Relaxed structures from a DFT study of P on Ge's site next to P on Ge's site in Ge (Fd-3m)

They can include metastable forms and reference structures, such as a clean host or a free molecule. Learned potentials proposed many of the starting structures, and made any amorphous part.

A periodic cell (Ge254P2, charge +2), relaxed in r2SCAN:
256
Lattice="-11.352 11.352 11.352 11.352 -11.352 11.352 11.352 11.352 -11.352" pbc="T T T"
Ge 8.508 8.518 -8.503
Ge 8.52 14.169 -8.517
Ge 12.769 7.097 -7.096
Ge 9.935 9.933 -7.095
Ge 7.09 12.792 -7.087
Ge 8.514 5.675 -5.674
Ge 11.352 8.512 -5.674
Ge 8.507 11.342 -5.679
Ge 5.677 14.192 -5.655
Ge 7.091 4.259 -4.259
Ge 12.775 4.267 -4.253
Ge 9.93 7.097 -4.258
Ge 7.092 9.934 -4.253
Ge 9.925 12.774 -4.262
Ge 15.599 7.076 -4.237
Ge 4.256 12.771 -4.244
Ge 2.84 2.839 -2.838
Ge 8.508 2.837 -2.839
Ge 5.675 5.686 -2.847
Ge 11.347 5.676 -2.837
Ge 2.839 8.515 -2.836
Ge 8.514 8.512 -2.837
Ge 5.676 11.351 -2.83
Ge 11.347 11.35 -2.842
Ge 2.836 14.191 -2.83
Ge 1.425 1.418 -1.419
Ge 12.762 1.44 -1.415
Ge 18.422 1.41 -1.395
Ge 15.598 4.234 -1.395
Ge 4.257 4.263 -1.424
Ge 9.92 4.263 -1.424
Ge 1.419 7.094 -1.417
Ge 7.091 7.097 -1.42
Ge 12.775 7.091 -1.429
Ge 4.255 9.932 -1.415
Ge 9.935 9.929 -1.42
Ge 1.417 12.77 -1.415
Ge 7.096 12.77 -1.414
Ge 4.255 15.611 -1.414
Ge 8.505 -0.001 -0.001
Ge 14.212 0.023 -0.008
Ge 19.872 0.004 0.021
Ge 0.011 2.838 0
Ge 5.673 2.84 -0.001
Ge 11.33 2.841 -0.002
P 16.986 2.798 0.041
Ge 2.84 5.677 -0.001
Ge 8.507 5.678 0.001
Ge 14.193 5.684 0.021
Ge 5.675 8.514 0.001
Ge 11.358 8.509 0.003
Ge 2.831 11.346 0.002
Ge 8.517 11.348 0.002
Ge -0.002 14.19 0.001
Ge 5.677 14.192 0.002
Ge 2.833 17.032 0.002
Ge 1.423 -1.421 1.419
Ge 7.09 -1.42 1.42
Ge 12.788 -1.401 1.449
Ge -1.399 1.417 1.422
Ge 4.257 1.417 1.421
Ge 9.92 1.419 1.419
P 15.649 1.46 1.378
Ge 18.423 4.234 1.429
Ge 1.425 4.258 1.421
Ge 7.09 4.259 1.42
Ge 12.763 4.253 1.399
Ge 4.257 7.095 1.42
Ge 9.937 7.088 1.416
Ge 1.408 9.923 1.42
Ge 7.098 9.929 1.418
Ge -1.42 12.772 1.42
Ge 4.254 12.769 1.418
Ge 1.414 15.613 1.418
Ge 2.839 -2.84 2.84
Ge 8.512 -2.837 2.837
Ge 0.01 -0.006 2.844
Ge 5.673 -0.006 2.844
Ge 11.336 0.001 2.838
Ge 17.035 0.023 2.815
Ge 2.841 2.839 2.841
Ge 8.506 2.839 2.839
Ge 14.212 2.847 2.815
Ge 0.003 5.674 2.836
Ge 5.673 5.68 2.842
Ge 11.355 5.671 2.849
Ge 17.006 5.683 2.835
Ge 2.835 8.512 2.836
Ge 8.517 8.51 2.84
Ge 5.675 11.349 2.834
Ge -0.004 11.35 2.836
Ge -2.835 14.189 2.842
Ge 2.834 14.191 2.834
Ge -0.005 17.032 2.84
Ge 15.578 -1.401 4.24
Ge 12.788 1.39 4.24
Ge 7.092 -4.258 4.256
Ge 12.765 -4.263 4.262
Ge 4.255 -1.429 4.267
Ge 9.926 -1.424 4.262
Ge 1.423 1.42 4.259
Ge 7.09 1.418 4.258
Ge -1.424 4.267 4.252
Ge 4.257 4.261 4.262
Ge 9.928 4.255 4.256
Ge 15.629 4.253 4.265
Ge -4.248 7.091 4.252
Ge 1.419 7.097 4.258
Ge 7.095 7.099 4.262
Ge 12.77 7.098 4.257
Ge -1.418 9.934 4.259
Ge 4.257 9.932 4.252
Ge 9.933 9.932 4.257
Ge -4.254 12.772 4.261
Ge 1.416 12.772 4.252
Ge 7.095 12.77 4.25
Ge -1.417 15.611 4.262
Ge 4.254 15.61 4.25
Ge 8.518 -5.671 5.67
Ge 14.19 -5.677 5.675
Ge 5.678 -2.852 5.69
Ge 11.351 -2.838 5.676
Ge 17.036 -2.819 5.657
Ge 2.839 -0.002 5.679
Ge 8.511 0.002 5.675
Ge 14.189 0.001 5.692
Ge -0.006 2.835 5.669
Ge 5.674 2.838 5.677
Ge 11.37 2.847 5.657
Ge -2.839 5.676 5.68
Ge 2.835 5.68 5.68
Ge 8.512 5.677 5.678
Ge 14.178 5.671 5.672
Ge -0.003 8.512 5.675
Ge 5.672 8.521 5.682
Ge 11.349 8.515 5.678
Ge 2.831 11.346 5.665
Ge -2.835 11.35 5.68
Ge 8.511 11.354 5.673
Ge -5.677 14.189 5.677
Ge 0.006 14.187 5.682
Ge 5.675 14.19 5.664
Ge 2.839 17.027 5.673
Ge 12.771 -7.097 7.097
Ge 9.932 -4.257 7.095
Ge 15.604 -4.243 7.081
Ge 1.417 -1.418 7.094
Ge 7.092 -1.418 7.097
Ge 12.765 -1.424 7.102
Ge 4.256 1.42 7.095
Ge 9.946 1.415 7.081
Ge -4.252 4.263 7.107
Ge 1.414 4.259 7.092
Ge 7.095 4.255 7.093
Ge 12.771 4.255 7.099
Ge -1.418 7.097 7.097
Ge 4.259 7.1 7.102
Ge 9.933 7.094 7.094
Ge 15.611 7.088 7.09
Ge -4.256 9.929 7.092
Ge 1.418 9.933 7.092
Ge 7.104 9.939 7.1
Ge -7.095 12.771 7.095
Ge -1.415 12.774 7.102
Ge 4.253 12.769 7.074
Ge 9.913 12.762 7.115
Ge 8.495 -8.485 8.532
Ge 5.704 -5.694 8.532
Ge 11.357 -5.671 8.509
Ge 2.839 -2.834 8.516
Ge 8.518 -2.832 8.509
Ge 5.676 0.004 8.514
Ge 11.352 0.002 8.516
Ge -2.837 2.837 8.52
Ge 2.833 2.837 8.51
Ge 8.523 2.839 8.504
Ge -5.678 5.677 8.52
Ge -0.003 5.675 8.513
Ge 5.674 5.671 8.513
Ge 11.349 5.677 8.515
Ge -2.84 8.512 8.513
Ge 2.827 8.518 8.52
Ge 8.513 8.511 8.515
Ge 14.187 8.51 8.51
Ge -5.678 11.348 8.51
Ge 0.003 11.342 8.52
Ge 5.654 11.356 8.507
Ge 2.841 14.169 8.507
Ge 9.947 -7.095 9.934
Ge 7.093 -4.242 9.934
Ge 4.254 -1.412 9.933
Ge 9.93 -1.418 9.935
Ge 1.414 1.42 9.929
Ge 7.1 1.42 9.927
Ge -1.418 4.259 9.936
Ge 4.255 4.253 9.931
Ge 9.934 4.255 9.932
Ge -4.256 7.097 9.936
Ge 1.419 7.091 9.935
Ge 7.1 7.084 9.927
Ge 12.765 7.099 9.932
Ge -7.095 9.929 9.929
Ge -1.424 9.935 9.936
Ge 4.276 9.926 9.937
Ge 9.928 9.939 9.923
Ge -4.262 12.77 9.931
Ge 8.495 -5.694 11.323
Ge 11.337 -2.852 11.349
Ge 0.018 8.533 11.343
Ge 5.677 8.493 11.35
Ge 5.675 -2.826 11.353
Ge 2.834 0.004 11.352
Ge 8.513 0.004 11.351
Ge -0.002 2.837 11.352
Ge 5.677 2.836 11.35
Ge -2.829 5.686 11.352
Ge 2.836 5.669 11.351
Ge 8.514 5.671 11.353
Ge -5.678 8.514 11.352
Ge 11.345 8.521 11.355
Ge -8.511 11.349 11.352
Ge 9.913 -4.276 12.78
Ge 4.253 -4.236 12.774
Ge 1.416 -1.414 12.771
Ge 7.095 -1.412 12.773
Ge -1.42 1.419 12.77
Ge 4.254 1.42 12.773
Ge -4.252 4.263 12.77
Ge 1.417 4.253 12.772
Ge 7.096 4.253 12.772
Ge -7.096 7.095 12.77
Ge -1.406 7.109 12.775
Ge 4.256 7.083 12.771
Ge 9.925 7.1 12.768
Ge 7.09 9.926 12.751
Ge 2.831 -2.827 14.196
Ge 8.511 -2.834 14.188
Ge -0.004 0.002 14.192
Ge 5.675 0.004 14.193
Ge -2.838 2.839 14.187
Ge 2.831 2.837 14.196
Ge -5.676 5.677 14.187
Ge 0 5.675 14.189
Ge 5.676 5.669 14.191
Ge 2.837 8.499 14.19
Ge 4.257 -1.414 15.611
Ge 1.408 1.418 15.619
Ge -1.422 4.255 15.608
Ge 4.255 4.253 15.61
Ge 7.092 7.091 15.608
Ge 5.672 -2.843 17.021
Ge 2.835 0.003 17.031
Ge -0.015 2.842 17.042
Ge 1.419 -1.42 18.446
Ge -4.259 4.257 18.432
Ge 0.002 0.002 19.868

A periodic cell (Ge254P2, charge +1, net moment 1 μB), relaxed in r2SCAN:
256
Lattice="-11.352 11.352 11.352 11.352 -11.352 11.352 11.352 11.352 -11.352" pbc="T T T"
Ge 8.503 8.531 -8.504
Ge 14.187 8.513 -8.514
Ge 7.093 7.096 -7.094
Ge 12.772 7.102 -7.088
Ge 9.937 9.94 -7.093
Ge 7.098 12.769 -7.099
Ge 8.503 5.685 -5.658
Ge 14.187 5.675 -5.676
Ge 5.676 8.513 -5.677
Ge 11.349 8.518 -5.671
Ge 8.519 11.357 -5.677
Ge 5.682 14.192 -5.683
Ge 12.772 4.258 -4.253
Ge 4.265 7.077 -4.266
Ge 7.111 9.923 -4.266
Ge 4.281 12.733 -4.282
Ge 7.093 15.607 -4.256
Ge 4.253 18.445 -4.254
Ge 7.092 4.252 -4.25
Ge 9.937 7.097 -4.25
Ge 2.835 2.837 -2.836
Ge 8.514 2.835 -2.834
Ge 14.192 2.84 -2.835
Ge 5.676 5.669 -2.833
Ge 11.353 5.675 -2.834
Ge 2.847 8.488 -2.848
Ge 8.519 8.512 -2.833
Ge 5.7 11.341 -2.848
Ge 2.849 14.119 -2.849
Ge 5.654 17.009 -2.839
Ge 4.281 9.908 -1.456
P 1.495 12.694 -1.496
Ge 1.417 1.419 -1.418
Ge 7.093 1.417 -1.417
Ge 12.769 1.42 -1.419
Ge 18.445 1.421 -1.421
Ge 4.255 4.253 -1.416
Ge 9.933 4.256 -1.418
Ge 15.614 4.264 -1.419
Ge 1.42 7.087 -1.421
Ge 7.098 7.09 -1.42
Ge 12.772 7.096 -1.417
Ge 9.935 9.934 -1.416
Ge 7.102 12.768 -1.421
Ge 4.235 15.575 -1.408
Ge 1.417 18.458 -1.418
Ge 2.848 11.34 -0.071
Ge 2.84 0.002 0.002
Ge 14.187 0.001 0
Ge 19.866 0.004 -0.002
Ge -0.001 2.838 0
Ge 5.675 2.836 0.002
Ge 11.351 2.837 0.001
Ge 17.027 2.84 -0.001
Ge 2.837 5.672 0.003
Ge 8.515 5.674 0.002
Ge 14.196 5.682 0.001
Ge 0 8.502 -0.001
Ge 5.682 8.507 0.003
Ge 11.352 8.513 0.003
Ge 8.516 11.351 0.003
Ge 5.686 14.189 -0.001
Ge 2.803 17.007 -0.01
Ge -0.004 19.874 0.003
P -0.078 14.266 0.076
Ge 1.42 -1.415 1.42
Ge 18.444 -1.412 1.414
Ge -1.419 1.42 1.418
Ge 4.262 1.419 1.426
Ge 9.928 1.417 1.417
Ge 15.607 1.422 1.416
Ge 1.42 4.255 1.423
Ge 7.092 4.258 1.42
Ge 12.772 4.261 1.417
Ge -1.422 7.09 1.421
Ge 4.255 7.096 1.418
Ge 9.931 7.096 1.42
Ge 7.093 9.934 1.418
Ge 12.77 9.927 1.426
Ge 1.407 9.954 1.386
Ge -1.432 12.843 1.431
Ge 4.235 12.782 1.386
Ge 1.346 15.621 1.431
Ge 4.237 18.426 1.42
Ge -1.431 18.473 1.43
Ge 8.51 -2.839 2.839
Ge 0.002 0.004 2.837
Ge 5.683 -0.001 2.848
Ge 11.348 -0.001 2.835
Ge 17.028 0.005 2.832
Ge -2.837 2.84 2.836
Ge 2.844 2.838 2.844
Ge 8.512 2.837 2.837
Ge 14.19 2.841 2.835
Ge 0 5.675 2.839
Ge 5.675 5.677 2.841
Ge 11.352 5.676 2.838
Ge -2.836 8.516 2.835
Ge 2.838 8.535 2.819
Ge 8.512 8.513 2.841
Ge 14.19 8.506 2.848
Ge 11.35 11.345 2.845
Ge 0.01 11.386 2.817
Ge 5.654 11.351 2.82
Ge 2.803 14.179 2.817
Ge 5.672 17.025 2.835
Ge -2.864 14.228 2.863
Ge -0.039 17.053 2.863
Ge 15.617 -1.429 4.24
Ge 12.772 1.416 4.249
Ge 1.417 7.109 4.243
Ge -1.421 9.952 4.236
Ge 7.08 12.772 4.243
Ge 4.237 15.61 4.236
Ge 7.091 -4.258 4.257
Ge 4.258 -1.42 4.258
Ge 9.933 -1.418 4.258
Ge 1.42 1.421 4.258
Ge 7.108 1.42 4.271
Ge -1.421 4.257 4.259
Ge 4.265 4.258 4.266
Ge 9.93 4.259 4.252
Ge 15.607 4.255 4.258
Ge -4.258 7.097 4.257
Ge 7.094 7.095 4.26
Ge 12.769 7.081 4.271
Ge 4.252 9.936 4.255
Ge 9.93 9.924 4.266
Ge -4.265 12.768 4.264
Ge 1.417 12.772 4.269
Ge -1.431 15.62 4.283
Ge 8.51 -5.675 5.676
Ge 5.677 -2.838 5.677
Ge 11.348 -2.845 5.669
Ge 2.837 -0.001 5.675
Ge 8.532 -0.001 5.697
Ge 14.199 -0.011 5.651
Ge 0 2.84 5.676
Ge 5.689 2.837 5.691
Ge 11.352 2.837 5.665
Ge -2.84 5.678 5.676
Ge 2.838 5.685 5.668
Ge 8.516 5.673 5.678
Ge 14.19 5.657 5.697
Ge -5.678 8.512 5.677
Ge -0.001 8.528 5.662
Ge 5.674 8.515 5.674
Ge 11.351 8.5 5.691
Ge -2.838 11.354 5.675
Ge 2.838 11.351 5.682
Ge 8.503 11.351 5.668
Ge -5.682 14.192 5.681
Ge -0.004 14.192 5.685
Ge 5.66 14.189 5.663
Ge 4.258 -4.256 7.094
Ge 9.933 -4.256 7.096
Ge 1.419 -1.417 7.098
Ge 7.096 -1.416 7.098
Ge 12.807 -1.444 7.07
Ge -1.417 1.422 7.096
Ge 4.255 1.42 7.095
Ge 9.965 1.43 7.116
Ge 12.759 4.223 7.116
Ge 1.418 4.264 7.089
Ge 7.114 4.258 7.114
Ge -1.421 7.103 7.086
Ge 4.257 7.096 7.093
Ge 9.931 7.074 7.114
Ge -4.259 9.931 7.094
Ge 1.416 9.932 7.096
Ge 7.093 9.932 7.093
Ge -7.099 12.769 7.098
Ge -1.421 12.768 7.099
Ge 4.256 12.772 7.096
Ge 9.925 12.771 7.089
Ge 7.085 15.61 7.086
Ge 5.683 -5.667 8.513
Ge 11.348 -5.68 8.514
Ge 2.837 -2.839 8.514
Ge 8.532 -2.817 8.513
Ge -0.001 0.001 8.516
Ge 5.67 -0.002 8.513
Ge 11.422 -0.012 8.503
Ge -2.835 2.841 8.514
Ge 2.834 2.84 8.511
Ge 8.534 2.827 8.548
Ge -0.002 5.682 8.507
Ge 5.675 5.675 8.516
Ge 11.361 5.655 8.548
Ge -8.514 8.519 8.513
Ge -2.848 8.506 8.513
Ge 2.837 8.513 8.514
Ge 8.514 8.513 8.516
Ge -0.003 11.348 8.517
Ge -5.676 11.351 8.514
Ge 5.676 11.351 8.514
Ge 8.507 14.19 8.507
Ge 9.928 -7.097 9.931
Ge 7.108 -4.243 9.934
Ge 4.255 -1.419 9.935
Ge 9.965 -1.398 9.944
Ge 1.418 1.42 9.934
Ge 7.082 1.42 9.934
Ge -1.418 4.261 9.931
Ge 4.252 4.258 9.931
Ge -4.272 7.08 9.934
Ge 1.416 7.096 9.931
Ge 7.087 7.102 9.931
Ge -7.096 9.934 9.935
Ge -1.427 9.927 9.933
Ge 4.253 9.935 9.932
Ge 9.931 9.937 9.931
Ge 9.92 4.269 10.005
Ge 8.534 0.034 11.342
Ge 2.833 5.675 11.35
Ge 8.512 -5.677 11.351
Ge 5.688 -2.824 11.352
Ge 2.834 -0.004 11.354
Ge -0.002 2.837 11.352
Ge 5.666 2.84 11.355
Ge -2.839 5.676 11.351
Ge 8.488 5.701 11.39
Ge -5.692 8.5 11.352
Ge -0.003 8.513 11.351
Ge 5.67 8.518 11.354
Ge -2.845 11.345 11.353
Ge 7.092 -7.095 12.772
Ge 4.265 -4.249 12.772
Ge 7.115 -1.4 12.772
Ge -1.418 1.417 12.775
Ge 4.252 1.416 12.772
Ge -4.253 4.258 12.773
Ge 1.417 4.255 12.77
Ge 7.068 4.268 12.782
Ge -1.421 7.096 12.772
Ge 4.249 7.097 12.766
Ge -4.266 9.924 12.772
Ge 1.415 9.934 12.768
Ge 5.675 -5.674 14.191
Ge 5.676 0.002 14.189
Ge -2.838 2.837 14.191
Ge 2.833 2.835 14.189
Ge -0.003 5.673 14.188
Ge 5.657 5.685 14.2
Ge 2.832 8.512 14.184
Ge 4.257 -1.421 15.61
Ge 1.416 1.417 15.61
Ge -1.421 4.258 15.611
Ge 4.249 4.252 15.611
Ge 1.419 7.091 15.605
Ge 2.837 0 17.027
Ge -0.003 2.836 17.028
Ge 2.832 5.669 17.027
Ge 1.416 -1.418 18.447
Ge 1.415 4.253 18.448
Ge -0.003 0.002 19.863

A periodic cell (Ge254P2), relaxed in r2SCAN:
256
Lattice="-11.352 11.352 11.352 11.352 -11.352 11.352 11.352 11.352 -11.352" pbc="T T T"
Ge 8.502 8.538 -8.502
Ge 14.188 8.511 -8.513
Ge 7.092 7.097 -7.093
Ge 12.768 7.121 -7.068
Ge 9.938 9.943 -7.091
Ge 7.112 12.771 -7.113
Ge 8.501 5.687 -5.652
Ge 14.188 5.677 -5.679
Ge 5.677 8.512 -5.677
Ge 11.351 8.532 -5.657
Ge 8.522 11.359 -5.679
Ge 5.701 14.189 -5.702
Ge 12.773 4.258 -4.256
Ge 4.267 7.071 -4.268
Ge 7.117 9.922 -4.268
Ge 4.308 12.732 -4.309
Ge 7.09 15.608 -4.258
Ge 4.251 18.441 -4.251
Ge 7.09 4.25 -4.247
Ge 9.939 7.099 -4.247
Ge 2.854 8.485 -2.855
Ge 5.704 11.334 -2.855
Ge 2.87 14.064 -2.871
Ge 2.83 2.837 -2.831
Ge 8.515 2.833 -2.834
Ge 14.193 2.842 -2.837
Ge 5.679 5.666 -2.831
Ge 11.356 5.674 -2.834
Ge 8.522 8.51 -2.831
Ge 5.643 16.998 -2.833
Ge 2.835 19.866 -2.836
P 1.552 12.638 -1.551
Ge 4.309 9.88 -1.457
Ge 1.415 1.417 -1.416
Ge 7.093 1.416 -1.417
Ge 12.767 1.422 -1.42
Ge 18.445 1.421 -1.422
Ge 9.939 4.25 -1.418
Ge 4.254 4.254 -1.414
Ge 15.615 4.266 -1.42
Ge 1.422 7.091 -1.423
Ge 7.112 7.076 -1.419
Ge 12.773 7.096 -1.416
Ge 9.935 9.935 -1.413
Ge 7.098 12.766 -1.423
Ge 4.214 15.555 -1.416
Ge 1.414 18.451 -1.415
Ge 2.87 11.318 -0.126
Ge 2.841 0.001 0.004
Ge 14.181 0.007 0
Ge 19.867 0.003 -0.005
Ge 0.002 2.84 -0.003
Ge 5.676 2.836 0.004
Ge 11.354 2.835 0.002
Ge 17.028 2.841 -0.002
Ge 2.838 5.675 0.004
Ge 8.525 5.664 0.002
Ge 14.198 5.683 0.002
Ge 0.002 8.51 -0.003
Ge 5.702 8.487 -0.001
Ge 11.353 8.513 0.004
Ge 8.513 11.351 0.004
Ge 5.679 14.186 -0.003
Ge 2.782 16.987 -0.003
Ge -0.006 19.87 0.005
Ge 1.421 -1.418 1.421
Ge 12.765 -1.417 1.416
Ge 18.442 -1.409 1.413
Ge -1.413 1.42 1.412
Ge 4.263 1.418 1.429
Ge 9.928 1.415 1.418
Ge 15.606 1.424 1.416
Ge 1.421 4.256 1.423
Ge 7.094 4.257 1.422
Ge 12.773 4.261 1.419
Ge -1.419 7.095 1.418
Ge 4.257 7.099 1.418
Ge 9.932 7.095 1.422
Ge 7.09 9.932 1.418
Ge 12.771 9.925 1.429
Ge 1.415 9.974 1.365
Ge 4.215 12.774 1.365
Ge 9.932 12.767 1.423
Ge 7.094 15.607 1.418
Ge 4.226 18.415 1.415
Ge -1.438 18.476 1.437
Ge -1.453 12.897 1.452
Ge 1.292 15.642 1.452
Ge 8.51 -2.838 2.84
Ge 0.004 0.003 2.836
Ge 11.347 -0.001 2.838
Ge 17.031 0.007 2.829
Ge -2.827 2.84 2.826
Ge 2.846 2.84 2.846
Ge 8.514 2.836 2.841
Ge 14.19 2.841 2.838
Ge 0.001 5.679 2.838
Ge 5.675 5.678 2.841
Ge 11.353 5.675 2.841
Ge -2.834 8.52 2.833
Ge 2.832 8.546 2.809
Ge 8.511 8.514 2.842
Ge 11.349 11.343 2.846
Ge 0.002 11.407 2.797
Ge 5.643 11.356 2.809
Ge 2.782 14.187 2.797
Ge 8.51 14.188 2.838
Ge 5.668 17.023 2.833
Ge 5.686 0 2.851
Ge 14.189 8.502 2.851
Ge -2.892 14.229 2.891
Ge -0.04 17.08 2.891
Ge 15.619 -1.43 4.234
Ge 1.419 7.115 4.237
Ge -1.416 9.963 4.225
Ge 7.074 12.77 4.237
Ge 4.226 15.605 4.225
Ge 4.259 -1.421 4.258
Ge 9.933 -1.42 4.261
Ge 1.421 1.421 4.258
Ge 7.114 1.418 4.277
Ge 12.774 1.414 4.253
Ge -1.42 4.259 4.257
Ge 4.269 4.258 4.269
Ge 9.933 4.255 4.257
Ge 15.609 4.256 4.261
Ge -4.256 7.1 4.255
Ge 7.096 7.093 4.262
Ge 12.771 7.075 4.278
Ge 4.25 9.938 4.251
Ge 9.931 9.92 4.269
Ge -4.285 12.772 4.284
Ge 1.414 12.775 4.261
Ge -1.438 15.627 4.286
Ge 11.352 -2.864 5.65
Ge 14.206 -0.018 5.647
Ge 8.509 -5.674 5.676
Ge 5.68 -2.836 5.678
Ge 2.839 0 5.676
Ge 8.542 0.005 5.709
Ge 0.001 2.841 5.675
Ge 5.695 2.839 5.696
Ge 11.354 2.834 5.672
Ge 14.184 5.646 5.709
Ge -2.841 5.679 5.676
Ge 2.837 5.689 5.665
Ge 8.518 5.671 5.683
Ge -5.679 8.509 5.678
Ge -0.002 8.534 5.656
Ge 5.672 8.516 5.671
Ge 11.35 8.494 5.696
Ge -2.84 11.353 5.673
Ge 2.835 11.354 5.677
Ge 8.5 11.352 5.665
Ge -5.696 14.19 5.695
Ge -0.006 14.195 5.681
Ge 5.655 14.191 5.656
Ge 12.808 -1.471 7.043
Ge 12.765 -7.098 7.097
Ge 4.259 -4.257 7.093
Ge 9.933 -4.253 7.094
Ge 1.42 -1.407 7.107
Ge 7.1 -1.414 7.1
Ge -1.417 1.424 7.097
Ge 4.258 1.421 7.096
Ge 9.986 1.422 7.137
Ge 12.767 4.203 7.137
Ge 1.419 4.266 7.088
Ge 7.126 4.253 7.125
Ge -1.421 7.107 7.082
Ge 4.258 7.095 7.092
Ge 9.936 7.063 7.125
Ge -4.258 9.93 7.093
Ge 1.416 9.934 7.093
Ge 7.093 9.931 7.092
Ge 12.768 9.93 7.096
Ge -7.108 12.769 7.107
Ge -1.421 12.768 7.096
Ge 4.255 12.773 7.093
Ge 9.923 12.77 7.088
Ge 7.082 15.609 7.082
Ge 5.686 -5.663 8.514
Ge 11.347 -5.677 8.513
Ge 2.839 -2.838 8.515
Ge 8.542 -2.806 8.519
Ge -0.001 0.007 8.522
Ge 5.674 0.002 8.516
Ge 11.477 -0.033 8.482
Ge -2.838 2.841 8.513
Ge 2.836 2.841 8.51
Ge -0.003 5.683 8.505
Ge 5.678 5.677 8.515
Ge -2.852 8.502 8.514
Ge 2.836 8.514 8.512
Ge 8.512 8.511 8.515
Ge -5.677 11.35 8.515
Ge -0.005 11.348 8.515
Ge 5.675 11.353 8.512
Ge 11.347 11.353 8.51
Ge 8.505 14.191 8.505
Ge 8.554 2.835 8.569
Ge 11.353 5.635 8.569
Ge 9.928 -7.096 9.93
Ge 7.114 -4.237 9.932
Ge 4.258 -1.418 9.935
Ge 9.986 -1.377 9.936
Ge 1.419 1.422 9.936
Ge 7.09 1.423 9.937
Ge -1.419 4.261 9.93
Ge 4.255 4.258 9.93
Ge -4.278 7.075 9.932
Ge 1.416 7.096 9.93
Ge 7.067 7.122 9.935
Ge -7.097 9.931 9.935
Ge -1.429 9.925 9.932
Ge 4.244 9.945 9.931
Ge 9.93 9.934 9.93
Ge 9.898 4.291 10.059
Ge 8.554 0.055 11.349
Ge -0.003 2.835 11.349
Ge 2.833 5.674 11.347
Ge 8.513 -5.673 11.351
Ge 5.695 -2.818 11.353
Ge 2.836 -0.004 11.356
Ge 5.67 2.843 11.357
Ge -2.842 5.675 11.351
Ge 8.46 5.729 11.391
Ge -5.697 8.494 11.353
Ge -0.005 8.513 11.35
Ge 5.656 8.533 11.352
Ge -2.847 11.343 11.354
P 11.216 2.972 11.485
Ge 7.094 -7.093 12.771
Ge 4.268 -4.245 12.772
Ge 7.126 -1.389 12.767
Ge 4.255 1.416 12.772
Ge 1.417 4.25 12.764
Ge 7.065 4.275 12.789
Ge -1.423 7.095 12.771
Ge 4.246 7.099 12.764
Ge -4.27 9.92 12.772
Ge 5.675 -5.673 14.192
Ge 5.678 0.001 14.191
Ge 2.833 2.833 14.188
Ge -0.003 5.664 14.178
Ge 5.651 5.687 14.201
Ge 2.83 8.51 14.18
Ge 4.258 -1.422 15.61
Ge 1.415 1.416 15.61
Ge -1.423 4.257 15.609
Ge 4.246 4.25 15.613
Ge -4.263 7.093 15.607
Ge 1.418 7.077 15.591
Ge 2.836 -0.002 17.028
Ge -0.005 2.836 17.027
Ge 2.83 5.666 17.024
